Relaxed structures from a DFT study of Cu substituting for Si at the (110) twin boundary in MnP-type NiSi

They can include metastable forms and reference structures, such as a clean host or a free molecule. Learned potentials proposed many of the starting structures, and made any amorphous part.

A periodic cell (CuNi48Si47), relaxed in r2SCAN:
96
Lattice="10.2221 0 0 0 10.034 0 0 0 11.1379" pbc="T T T"
Cu 0.885 0.836 0.528
Si 6.052 0.835 0.462
Si 0.919 4.165 0.462
Si 6.037 4.173 0.454
Si 0.919 7.54 0.462
Si 6.037 7.533 0.454
Ni 2.527 5.852 1.048
Ni 7.63 5.853 1.044
Ni 7.636 2.516 1.052
Ni 2.554 2.588 1.059
Ni 2.554 9.118 1.059
Ni 7.636 9.189 1.052
Ni 5.092 2.506 1.727
Ni 5.083 5.853 1.727
Ni 10.195 5.853 1.73
Ni 5.091 9.202 1.727
Ni 10.116 2.631 1.812
Ni 10.116 9.076 1.811
Si 3.422 0.837 2.24
Si 8.634 0.836 2.287
Si 3.492 4.194 2.331
Si 8.563 4.213 2.345
Si 3.491 7.513 2.33
Si 8.563 7.494 2.345
Si 1.638 2.519 3.211
Si 6.76 2.494 3.245
Si 1.637 9.188 3.211
Si 6.761 9.212 3.244
Si 1.66 5.853 3.25
Si 6.75 5.853 3.258
Ni 0.053 0.837 3.829
Ni 5.126 0.836 3.81
Ni 5.16 4.179 3.845
Ni 5.16 7.527 3.845
Ni 0.042 4.219 3.863
Ni 0.042 7.487 3.863
Ni 2.589 0.836 4.488
Ni 7.719 0.837 4.509
Ni 2.603 4.177 4.52
Ni 7.702 4.177 4.526
Ni 2.603 7.531 4.52
Ni 7.703 7.531 4.526
Si 4.195 2.5 5.096
Si 9.322 2.515 5.094
Si 4.202 5.854 5.113
Si 9.301 5.854 5.137
Si 4.195 9.207 5.097
Si 9.322 9.192 5.093
Si 0.924 0.836 6.027
Si 6.028 0.836 6.01
Si 0.923 4.189 6.038
Si 6.026 4.18 6.042
Si 0.922 7.516 6.037
Si 6.026 7.525 6.042
Ni 2.522 2.507 6.618
Ni 7.633 2.507 6.61
Ni 2.526 5.853 6.627
Ni 7.626 5.853 6.639
Ni 2.522 9.199 6.619
Ni 7.634 9.197 6.61
Ni 5.078 2.501 7.295
Ni 10.195 2.517 7.288
Ni 5.083 5.853 7.312
Ni 10.185 5.854 7.318
Ni 5.078 9.206 7.295
Ni 10.195 9.19 7.288
Si 3.478 0.837 7.89
Si 8.587 0.836 7.867
Si 3.474 4.176 7.891
Si 8.588 4.173 7.894
Si 3.474 7.531 7.891
Si 8.588 7.534 7.896
Si 1.636 2.487 8.838
Si 6.766 2.503 8.811
Si 1.646 5.853 8.823
Si 6.77 5.854 8.841
Si 1.636 9.22 8.839
Si 6.766 9.203 8.811
Ni 0.023 0.836 9.34
Ni 5.179 0.835 9.401
Ni 0.046 4.173 9.409
Ni 5.164 4.176 9.4
Ni 0.046 7.534 9.409
Ni 5.163 7.53 9.4
Ni 2.65 0.838 10.04
Ni 7.729 0.837 10.08
Ni 2.603 4.182 10.078
Ni 7.733 4.156 10.088
Ni 2.602 7.525 10.078
Ni 7.733 7.552 10.088
Si 4.202 2.503 10.671
Si 9.398 2.451 10.732
Si 4.213 5.854 10.667
Si 9.316 5.854 10.667
Si 4.201 9.204 10.671
Si 9.398 9.257 10.732

A periodic cell (CuNi72Si71), relaxed in r2SCAN with the first 24 atoms held:
144
Lattice="5.5689 6.1081 0 -5.5689 6.1081 0 0 0 25.0817" pbc="T T T"
Ni -0.311 5.533 0.007
Ni -0.311 11.641 0.007
Si -0.963 3.313 0.412
Si -0.963 9.421 0.412
Si -1.763 7.01 0.972
Si 3.806 7.011 0.972
Ni 0.387 1.621 1.335
Ni -2.457 4.832 1.305
Ni 3.112 4.832 1.305
Ni 0.387 7.729 1.335
Si -4.619 5.471 1.932
Si 0.95 5.47 1.932
Si -1.834 2.417 23.15
Si -1.834 8.524 23.15
Ni -2.398 4.675 23.747
Ni 3.171 4.675 23.747
Ni 0.327 1.778 23.777
Ni 0.327 7.886 23.777
Si 1.022 3.957 24.109
Si 1.022 10.065 24.109
Si -3.747 6.367 24.67
Si 1.822 6.367 24.67
Ni -3.096 8.587 25.075
Ni 2.473 8.587 25.075
Si 1.891 3.081 2.244
Si 1.891 9.19 2.243
Ni -0.346 3.76 2.737
Ni -0.345 9.867 2.737
Ni -3.112 6.898 2.867
Ni 2.458 6.898 2.868
Si -0.902 1.532 3.279
Si -0.905 7.639 3.277
Si -1.856 5.162 3.643
Si 3.715 5.162 3.641
Ni -2.442 2.936 4.205
Ni -5.227 5.916 4.17
Ni 0.343 5.917 4.168
Ni -2.443 9.044 4.206
Si 0.938 3.656 4.66
Si 0.938 9.766 4.662
Si -3.715 7.334 5.1
Si 1.86 7.333 5.101
Ni -0.341 1.951 5.548
Ni -0.342 8.062 5.54
Ni -3.125 5.073 5.593
Ni 2.448 5.074 5.587
Si -0.927 5.792 6.082
Si 4.647 5.788 6.088
Si -1.86 3.353 6.474
Si -1.861 9.462 6.48
Ni 0.334 4.068 6.958
Ni -2.451 7.19 7.008
Ni 3.127 7.189 7.018
Ni 0.334 10.173 6.969
Si 0.917 1.82 7.482
Si 0.928 7.918 7.456
Si -3.737 5.491 7.895
Si 1.836 5.484 7.88
Ni -0.346 6.209 8.344
Ni 2.439 3.226 8.389
Ni 5.221 6.221 8.363
Ni 2.445 9.34 8.38
Si -0.917 3.977 8.923
Si -0.93 10.109 8.938
Si -1.88 7.615 9.263
Si 3.681 7.621 9.306
Ni 0.331 2.25 9.735
Ni 0.313 8.358 9.668
Ni -2.438 5.388 9.795
Ni 3.104 5.409 9.756
Si -4.708 6.051 10.338
Si 0.907 6.059 10.312
Si 1.895 3.7 10.639
Si 1.843 9.799 10.604
Ni -0.309 4.264 11.247
Ni -3.147 7.495 11.191
Ni 2.315 7.618 11.187
Ni -0.267 10.36 11.266
Si -1.083 2.038 11.631
Si -1.021 8.226 11.578
Si -1.801 5.805 12.108
Cu 3.724 5.868 12.23
Ni -2.461 3.618 12.545
Ni 0.32 6.661 12.542
Ni 0.416 0.619 12.559
Ni 3.083 3.51 12.571
Si 0.957 2.8 12.935
Si 0.956 8.897 12.947
Si 1.799 5.197 13.431
Si -3.791 5.203 13.502
Ni -0.373 4.487 13.867
Ni -3.08 7.383 13.868
Ni 2.432 7.43 13.903
Ni -0.353 10.578 13.895
Si 4.625 6.744 14.387
Si -0.921 6.743 14.468
Si -1.879 3.038 14.789
Si -1.867 9.129 14.788
Ni 0.342 2.343 15.258
Ni 3.123 5.319 15.343
Ni 0.351 8.457 15.295
Ni -2.439 5.327 15.401
Si 0.916 4.584 15.786
Si 0.922 10.688 15.811
Si 1.869 7.043 16.176
Si -3.712 7.057 16.17
Ni 2.442 3.178 16.726
Ni -0.331 6.3 16.708
Ni 5.227 6.299 16.673
Ni 2.447 9.282 16.744
Si -0.93 2.442 17.186
Si -0.942 8.554 17.199
Si -1.847 4.881 17.625
Si 3.714 4.889 17.602
Ni 0.347 4.148 18.065
Ni -2.447 7.134 18.125
Ni 3.131 7.137 18.122
Ni 0.344 10.255 18.071
Si -4.649 6.416 18.599
Si 0.934 6.419 18.611
Si 1.861 2.748 18.996
Si 1.863 8.855 19.004
Ni -0.333 2.029 19.494
Ni -3.124 5.017 19.539
Ni 2.45 5.016 19.536
Ni -0.334 8.134 19.495
Si -0.922 4.287 19.982
Si -0.924 10.395 19.98
Si -1.842 6.716 20.426
Si 3.728 6.718 20.424
Ni -2.437 2.871 20.914
Ni -5.224 5.997 20.876
Ni 0.346 5.996 20.879
Ni -2.438 8.976 20.909
Si 0.934 2.114 21.441
Si 0.934 8.222 21.442
Si -3.689 4.589 21.804
Si 1.883 4.587 21.803
Ni -0.327 3.846 22.214
Ni -0.328 9.954 22.214
Ni -3.13 6.816 22.344
Ni 2.44 6.815 22.344
Si -0.894 6.136 22.84
Si 4.676 6.136 22.839

A periodic cell (CuNi72Si71), relaxed in r2SCAN with the first 24 atoms held:
144
Lattice="5.5689 6.1081 0 -5.5689 6.1081 0 0 0 25.0817" pbc="T T T"
Ni -0.311 5.533 0.007
Ni -0.311 11.641 0.007
Si -0.963 3.313 0.412
Si -0.963 9.421 0.412
Si -1.763 7.01 0.972
Si 3.806 7.011 0.972
Ni 0.387 1.621 1.335
Ni -2.457 4.832 1.305
Ni 3.112 4.832 1.305
Ni 0.387 7.729 1.335
Si -4.619 5.471 1.932
Si 0.95 5.47 1.932
Si -1.834 2.417 23.15
Si -1.834 8.524 23.15
Ni -2.398 4.675 23.747
Ni 3.171 4.675 23.747
Ni 0.327 1.778 23.777
Ni 0.327 7.886 23.777
Si 1.022 3.957 24.109
Si 1.022 10.065 24.109
Si -3.747 6.367 24.67
Si 1.822 6.367 24.67
Ni -3.096 8.587 25.075
Ni 2.473 8.587 25.075
Si 1.891 3.082 2.243
Si 1.889 9.191 2.242
Ni -0.345 3.761 2.737
Ni -0.347 9.87 2.736
Ni -3.11 6.899 2.87
Ni 2.457 6.901 2.865
Si -0.904 1.534 3.276
Si -0.901 7.643 3.28
Si -1.85 5.166 3.642
Si 3.716 5.166 3.641
Ni -2.442 2.939 4.201
Ni -5.222 5.926 4.167
Ni 0.343 5.92 4.173
Ni -2.439 9.049 4.203
Si 0.943 3.661 4.657
Si 0.939 9.771 4.656
Si -3.7 7.34 5.11
Si 1.857 7.338 5.096
Ni -0.336 1.958 5.539
Ni -0.34 8.069 5.549
Ni -3.122 5.084 5.58
Ni 2.448 5.078 5.59
Si -0.929 5.806 6.094
Si 4.642 5.795 6.073
Si -1.854 3.365 6.465
Si -1.858 9.467 6.477
Ni 0.338 4.083 6.954
Ni -2.441 7.203 7.044
Ni 3.123 7.196 7.003
Ni 0.337 10.185 6.953
Si 0.931 1.826 7.462
Si 0.927 7.939 7.471
Si -3.731 5.498 7.88
Si 1.835 5.5 7.888
Ni 5.214 6.219 8.329
Ni 2.445 3.248 8.375
Ni -0.35 6.236 8.362
Ni 2.455 9.357 8.371
Si -0.927 4.006 8.908
Si -0.91 10.079 8.937
Si 3.686 7.63 9.263
Si -1.855 7.674 9.377
Ni 0.32 2.271 9.678
Ni 0.379 8.341 9.671
Ni -2.446 5.413 9.79
Ni 3.126 5.396 9.793
Si -4.7 6.07 10.279
Si 0.892 6.057 10.309
Si 1.886 3.652 10.629
Si 1.829 9.807 10.593
Ni -0.312 4.3 11.239
Ni -3.274 7.504 11.204
Ni 2.4 7.519 11.205
Ni -0.321 10.47 11.2
Si -1.026 2.136 11.575
Cu -1.047 8.187 11.685
Si 3.735 5.825 12.122
Si -1.791 5.887 12.092
Ni -2.481 3.622 12.512
Ni 0.291 0.549 12.554
Ni 3.063 3.674 12.586
Ni 0.39 6.545 12.562
Si 0.9 8.831 12.829
Si 0.981 2.759 12.939
Si -3.813 5.17 13.466
Si 1.769 5.17 13.553
Ni -3.078 7.344 13.807
Ni 2.457 7.376 13.841
Ni -0.38 10.554 13.844
Ni -0.38 4.433 13.881
Si -0.916 6.72 14.425
Si 4.615 6.722 14.468
Si -1.901 3.005 14.766
Si -1.883 9.102 14.763
Ni 0.344 2.322 15.268
Ni 0.351 8.436 15.253
Ni -2.451 5.306 15.364
Ni 3.121 5.293 15.408
Si 0.897 4.545 15.824
Si 0.904 10.668 15.782
Si -3.704 7.032 16.151
Si 1.856 7.035 16.163
Ni 2.449 3.147 16.735
Ni -0.342 6.284 16.693
Ni 5.231 6.281 16.697
Ni 2.439 9.267 16.724
Si -0.942 2.43 17.187
Si -0.931 8.537 17.177
Si -1.858 4.866 17.609
Si 3.718 4.86 17.627
Ni 0.342 4.13 18.076
Ni -2.443 7.119 18.11
Ni 3.122 7.118 18.116
Ni 0.346 10.241 18.062
Si -4.641 6.406 18.605
Si 0.925 6.403 18.605
Si 1.867 2.732 19
Si 1.866 8.844 18.995
Ni -0.334 2.017 19.491
Ni -3.122 5.007 19.535
Ni 2.447 5.006 19.541
Ni -0.333 8.126 19.488
Si -0.925 4.279 19.983
Si -0.919 10.385 19.982
Si -1.844 6.712 20.419
Si 3.726 6.71 20.423
Ni -2.439 2.862 20.91
Ni -5.224 5.991 20.877
Ni 0.344 5.99 20.877
Ni -2.437 8.97 20.912
Si 0.933 2.108 21.44
Si 0.932 8.216 21.438
Si -3.687 4.584 21.802
Si 1.882 4.584 21.805
Ni -0.327 3.842 22.214
Ni -0.326 9.951 22.215
Ni -3.129 6.812 22.344
Ni 2.439 6.813 22.344
Si -0.893 6.134 22.838
Si 4.676 6.135 22.84

A periodic cell (CuNi72Si71), relaxed in r2SCAN with the first 24 atoms held:
144
Lattice="5.5689 6.1081 0 -5.5689 6.1081 0 0 0 25.0817" pbc="T T T"
Ni -0.311 5.533 0.007
Ni -0.311 11.641 0.007
Si -0.963 3.313 0.412
Si -0.963 9.421 0.412
Si -1.763 7.01 0.972
Si 3.806 7.011 0.972
Ni 0.387 1.621 1.335
Ni -2.457 4.832 1.305
Ni 3.112 4.832 1.305
Ni 0.387 7.729 1.335
Si -4.619 5.471 1.932
Si 0.95 5.47 1.932
Si -1.834 2.417 23.15
Si -1.834 8.524 23.15
Ni -2.398 4.675 23.747
Ni 3.171 4.675 23.747
Ni 0.327 1.778 23.777
Ni 0.327 7.886 23.777
Si 1.022 3.957 24.109
Si 1.022 10.065 24.109
Si -3.747 6.367 24.67
Si 1.822 6.367 24.67
Ni -3.096 8.587 25.075
Ni 2.473 8.587 25.075
Si 1.889 3.083 2.241
Si 1.89 9.19 2.243
Ni -0.347 3.761 2.736
Ni -0.347 9.87 2.738
Ni -3.112 6.9 2.865
Ni 2.456 6.9 2.867
Si -0.906 1.535 3.277
Si -0.903 7.64 3.276
Si -1.852 5.167 3.64
Si 3.712 5.165 3.642
Ni -2.441 2.941 4.204
Ni -5.227 5.922 4.165
Ni 0.345 5.92 4.17
Ni -2.442 9.048 4.198
Si 0.938 3.661 4.657
Si 0.943 9.772 4.657
Si -3.716 7.341 5.098
Si 1.86 7.338 5.103
Ni -0.345 1.958 5.541
Ni -0.336 8.069 5.536
Ni -3.12 5.081 5.583
Ni 2.443 5.081 5.592
Si -0.926 5.803 6.084
Si 4.643 5.799 6.08
Si -1.856 3.364 6.475
Si -1.847 9.471 6.453
Ni 0.328 4.086 6.957
Ni -2.443 7.201 6.994
Ni 3.117 7.194 7.02
Ni 0.338 10.187 6.959
Si 0.929 1.842 7.469
Si 0.917 7.941 7.471
Si -3.724 5.506 7.875
Si 1.821 5.497 7.911
Ni 2.449 3.269 8.302
Ni 5.245 6.236 8.325
Ni -0.37 6.255 8.356
Ni 2.438 9.363 8.373
Si -0.883 4.011 8.949
Si -0.972 10.113 8.91
Si -1.96 7.669 9.29
Si 3.708 7.68 9.258
Ni 0.298 2.225 9.719
Ni 3.191 5.532 9.746
Ni 0.292 8.364 9.7
Ni -2.452 5.396 9.788
Si 0.934 5.985 10.289
Si -4.687 6.062 10.291
Cu 1.926 3.715 10.645
Si 1.827 9.793 10.604
Ni -3.173 7.469 11.25
Ni 2.37 7.54 11.203
Ni -0.344 10.419 11.233
Ni -0.38 4.337 11.263
Si -1.06 2.148 11.585
Si -1.068 8.252 11.591
Si -1.832 5.821 12.12
Si 3.722 5.817 12.083
Ni 0.295 0.575 12.539
Ni 0.306 6.674 12.521
Ni -2.502 3.611 12.551
Ni 3.189 3.632 12.693
Si 1.027 2.816 12.767
Si 0.944 8.886 12.947
Si -3.805 5.218 13.511
Si 1.745 5.19 13.473
Ni -3.098 7.395 13.84
Ni 2.447 7.375 13.845
Ni -0.387 4.47 13.852
Ni -0.345 10.588 13.905
Si 4.618 6.741 14.448
Si -0.925 6.733 14.458
Si -1.887 3.018 14.772
Si -1.858 9.112 14.823
Ni 0.346 2.338 15.231
Ni 0.359 8.444 15.29
Ni -2.441 5.321 15.396
Ni 3.114 5.295 15.361
Si 0.898 4.56 15.793
Si 0.929 10.677 15.822
Si 1.868 7.029 16.17
Si -3.714 7.052 16.155
Ni 2.438 3.165 16.739
Ni -0.334 6.289 16.703
Ni 5.229 6.287 16.69
Ni 2.455 9.266 16.738
Si -0.922 2.433 17.173
Si -0.936 8.543 17.203
Si -1.848 4.869 17.624
Si 3.713 4.875 17.613
Ni 0.346 4.139 18.069
Ni -2.448 7.124 18.115
Ni 3.133 7.129 18.118
Ni 0.346 10.246 18.076
Si -4.643 6.41 18.603
Si 0.934 6.411 18.609
Si 1.865 2.739 19.003
Si 1.869 8.847 19.002
Ni -0.332 2.023 19.49
Ni -3.121 5.012 19.54
Ni 2.45 5.011 19.538
Ni -0.331 8.129 19.494
Si -0.92 4.283 19.984
Si -0.923 10.389 19.986
Si -1.842 6.714 20.424
Si 3.728 6.715 20.423
Ni -2.436 2.866 20.913
Ni -5.223 5.994 20.877
Ni 0.347 5.994 20.878
Ni -2.437 8.972 20.914
Si 0.933 2.111 21.44
Si 0.935 8.22 21.443
Si -3.687 4.586 21.804
Si 1.882 4.586 21.804
Ni -0.326 3.845 22.216
Ni -0.327 9.953 22.216
Ni -3.129 6.814 22.344
Ni 2.441 6.814 22.344
Si -0.893 6.135 22.84
Si 4.676 6.136 22.839

A periodic cell (CuNi72Si71), relaxed in r2SCAN with the first 24 atoms held:
144
Lattice="5.5689 6.1081 0 -5.5689 6.1081 0 0 0 25.0817" pbc="T T T"
Ni -0.311 5.533 0.007
Ni -0.311 11.641 0.007
Si -0.963 3.313 0.412
Si -0.963 9.421 0.412
Si -1.763 7.01 0.972
Si 3.806 7.011 0.972
Ni 0.387 1.621 1.335
Ni -2.457 4.832 1.305
Ni 3.112 4.832 1.305
Ni 0.387 7.729 1.335
Si -4.619 5.471 1.932
Si 0.95 5.47 1.932
Si -1.834 2.417 23.15
Si -1.834 8.524 23.15
Ni -2.398 4.675 23.747
Ni 3.171 4.675 23.747
Ni 0.327 1.778 23.777
Ni 0.327 7.886 23.777
Si 1.022 3.957 24.109
Si 1.022 10.065 24.109
Si -3.747 6.367 24.67
Si 1.822 6.367 24.67
Ni -3.096 8.587 25.075
Ni 2.473 8.587 25.075
Si 1.89 3.084 2.245
Si 1.887 9.191 2.242
Ni -0.344 3.76 2.736
Ni -0.349 9.872 2.738
Ni -3.113 6.903 2.859
Ni 2.457 6.901 2.863
Si -0.906 1.535 3.276
Si -0.904 7.648 3.278
Si -1.855 5.166 3.628
Si 3.71 5.167 3.648
Ni -2.442 2.943 4.2
Ni -5.231 5.92 4.165
Ni 0.35 5.929 4.155
Ni -2.44 9.05 4.206
Si 0.945 3.675 4.661
Si 0.939 9.765 4.655
Si -3.73 7.347 5.082
Si 1.865 7.34 5.098
Ni -0.346 1.971 5.535
Ni -3.128 5.082 5.574
Ni 2.45 5.09 5.604
Ni -0.337 8.068 5.551
Si -0.949 5.796 6.028
Si 4.649 5.806 6.088
Si -1.852 3.371 6.475
Si -1.856 9.484 6.477
Ni 0.343 4.093 6.946
Ni -2.466 7.225 6.968
Ni 3.135 7.207 7.01
Ni 0.353 10.195 6.958
Si 0.929 1.848 7.459
Si 0.951 7.934 7.465
Si -3.707 5.515 7.88
Si 1.799 5.538 7.961
Ni -0.412 6.251 8.188
Ni 5.243 6.244 8.345
Ni 2.446 3.26 8.391
Ni 2.47 9.364 8.38
Si -0.871 4.032 8.931
Si -0.918 10.129 8.897
Si -1.845 7.637 9.241
Si 3.67 7.622 9.289
Ni 0.34 8.434 9.637
Ni 0.337 2.256 9.702
Ni -2.403 5.413 9.799
Ni 3.179 5.391 9.798
Cu 0.787 6.04 10.268
Si -4.648 6.075 10.301
Si 1.802 3.78 10.61
Si 1.878 9.79 10.612
Ni -3.135 7.543 11.196
Ni -0.289 10.423 11.245
Ni -0.349 4.181 11.313
Ni 2.422 7.54 11.255
Si -0.962 8.217 11.524
Si -1.044 2.087 11.597
Si -1.767 5.817 12.099
Si 3.752 5.811 12.094
Ni 0.326 0.552 12.546
Ni 3.125 3.596 12.514
Ni -2.473 3.608 12.571
Ni 0.309 6.693 12.629
Si 0.978 2.785 12.915
Si 0.977 8.891 12.937
Si -3.789 5.199 13.502
Si 1.783 5.194 13.477
Ni -0.369 4.48 13.876
Ni -3.117 7.382 13.853
Ni 2.47 7.375 13.876
Ni -0.376 10.587 13.872
Si -0.969 6.741 14.484
Si 4.63 6.738 14.463
Si -1.875 3.019 14.79
Si -1.892 9.135 14.774
Ni 0.352 2.345 15.271
Ni 0.344 8.441 15.26
Ni -2.457 5.311 15.408
Ni 3.119 5.313 15.399
Si 0.914 4.573 15.806
Si 0.903 10.67 15.809
Si -3.716 7.047 16.177
Si 1.852 7.043 16.177
Ni 2.444 3.167 16.737
Ni -0.342 6.29 16.709
Ni 5.229 6.291 16.703
Ni 2.443 9.271 16.74
Si -0.935 2.437 17.192
Si -0.936 8.547 17.186
Si -1.855 4.87 17.633
Si 3.716 4.872 17.627
Ni 0.343 4.139 18.072
Ni -2.445 7.13 18.123
Ni 3.124 7.128 18.121
Ni 0.344 10.249 18.075
Si -4.642 6.411 18.614
Si 0.928 6.411 18.614
Si 1.863 2.742 19.003
Si 1.864 8.85 19.004
Ni -0.335 2.024 19.496
Ni -3.123 5.013 19.547
Ni 2.447 5.013 19.543
Ni -0.334 8.131 19.494
Si -0.922 4.283 19.989
Si -0.923 10.391 19.988
Si -1.841 6.715 20.427
Si 3.727 6.715 20.427
Ni -2.438 2.865 20.915
Ni -5.224 5.994 20.882
Ni 0.346 5.995 20.882
Ni -2.438 8.973 20.913
Si 0.933 2.112 21.443
Si 0.933 8.22 21.443
Si -3.688 4.586 21.807
Si 1.882 4.587 21.806
Ni -0.327 3.845 22.218
Ni -0.328 9.953 22.217
Ni -3.13 6.814 22.346
Ni 2.439 6.814 22.346
Si -0.894 6.136 22.842
Si 4.675 6.136 22.842

A periodic cell (CuNi72Si71), relaxed in r2SCAN with the first 24 atoms held:
144
Lattice="5.5689 6.1081 0 -5.5689 6.1081 0 0 0 25.0817" pbc="T T T"
Ni -0.311 5.533 0.007
Ni -0.311 11.641 0.007
Si -0.963 3.313 0.412
Si -0.963 9.421 0.412
Si -1.763 7.01 0.972
Si 3.806 7.011 0.972
Ni 0.387 1.621 1.335
Ni -2.457 4.832 1.305
Ni 3.112 4.832 1.305
Ni 0.387 7.729 1.335
Si -4.619 5.471 1.932
Si 0.95 5.47 1.932
Si -1.834 2.417 23.15
Si -1.834 8.524 23.15
Ni -2.398 4.675 23.747
Ni 3.171 4.675 23.747
Ni 0.327 1.778 23.777
Ni 0.327 7.886 23.777
Si 1.022 3.957 24.109
Si 1.022 10.065 24.109
Si -3.747 6.367 24.67
Si 1.822 6.367 24.67
Ni -3.096 8.587 25.075
Ni 2.473 8.587 25.075
Si 1.893 3.083 2.243
Si 1.888 9.192 2.242
Ni -0.344 3.762 2.731
Ni -0.346 9.869 2.741
Ni -3.11 6.902 2.858
Ni 2.458 6.901 2.863
Si -0.905 1.537 3.276
Si -0.9 7.639 3.275
Si -1.848 5.17 3.639
Si 3.718 5.169 3.647
Ni -2.439 2.945 4.195
Ni -5.225 5.925 4.161
Ni 0.354 5.919 4.165
Ni -2.432 9.051 4.203
Si 0.949 3.667 4.652
Si 0.947 9.782 4.661
Si -3.724 7.345 5.076
Si 1.864 7.341 5.094
Ni -0.338 1.967 5.536
Ni -0.324 8.083 5.529
Ni -3.12 5.087 5.572
Ni 2.464 5.08 5.6
Si -0.932 5.82 6.074
Si 4.667 5.809 6.091
Si -1.853 3.378 6.458
Si -1.826 9.476 6.488
Ni 0.321 4.101 6.915
Ni -2.442 7.239 6.918
Ni 3.141 7.215 6.995
Ni 0.375 10.224 6.978
Si 0.97 1.843 7.457
Si 0.92 7.958 7.463
Si -3.632 5.557 7.921
Si 1.824 5.554 7.87
Ni 2.373 3.395 8.3
Ni -0.307 6.22 8.319
Ni 5.262 6.219 8.357
Ni 2.469 9.357 8.362
Si -0.904 4.015 8.896
Si -0.973 10.035 8.893
Si 3.705 7.629 9.258
Cu -1.989 7.67 9.29
Ni 0.344 2.262 9.678
Ni 0.385 8.389 9.675
Ni 3.137 5.409 9.798
Ni -2.425 5.344 9.867
Si -4.634 6.079 10.317
Si 0.875 6.083 10.287
Si 1.882 3.651 10.581
Si 1.847 9.787 10.598
Ni -0.3 4.312 11.242
Ni 2.405 7.521 11.21
Ni -0.323 10.403 11.223
Ni -3.272 7.545 11.384
Si -1.086 8.203 11.437
Si -1.019 2.14 11.572
Si -1.818 5.848 12.107
Si 3.746 5.821 12.1
Ni -2.473 3.627 12.529
Ni 3.11 3.625 12.538
Ni 0.301 6.686 12.538
Ni 0.272 0.548 12.579
Si 0.923 8.902 12.886
Si 0.968 2.786 12.951
Si -3.807 5.203 13.504
Si 1.763 5.208 13.494
Ni -0.387 4.484 13.866
Ni -3.138 7.383 13.915
Ni 2.429 7.397 13.851
Ni -0.39 10.59 13.87
Si -0.962 6.742 14.462
Si 4.592 6.752 14.478
Si -1.902 3.031 14.774
Si -1.892 9.139 14.782
Ni 0.334 8.456 15.25
Ni 0.33 2.351 15.278
Ni -2.467 5.316 15.407
Ni 3.099 5.319 15.405
Si 0.894 4.578 15.807
Si 0.888 10.681 15.81
Si -3.736 7.048 16.191
Si 1.837 7.056 16.171
Ni 2.432 3.172 16.738
Ni -0.354 6.298 16.703
Ni 5.213 6.297 16.709
Ni 2.43 9.281 16.734
Si -0.952 2.445 17.193
Si -0.944 8.553 17.184
Si -1.864 4.877 17.631
Si 3.704 4.875 17.631
Ni 0.333 4.144 18.073
Ni -2.454 7.136 18.122
Ni 3.111 7.135 18.12
Ni 0.333 10.253 18.077
Si -4.652 6.416 18.617
Si 0.916 6.416 18.611
Si 1.855 2.747 19.006
Si 1.855 8.856 19.003
Ni -0.343 2.029 19.498
Ni -3.131 5.017 19.546
Ni 2.437 5.017 19.544
Ni -0.343 8.137 19.494
Si -0.931 4.288 19.988
Si -0.932 10.396 19.99
Si -1.848 6.719 20.427
Si 3.72 6.718 20.426
Ni -2.444 2.868 20.915
Ni -5.23 5.997 20.883
Ni 0.339 5.997 20.88
Ni -2.444 8.976 20.915
Si 0.929 2.114 21.444
Si 0.928 8.222 21.442
Si -3.692 4.589 21.808
Si 1.877 4.59 21.807
Ni -0.331 3.847 22.216
Ni -0.331 9.955 22.218
Ni -3.134 6.816 22.348
Ni 2.435 6.817 22.347
Si -0.897 6.137 22.841
Si 4.671 6.138 22.843
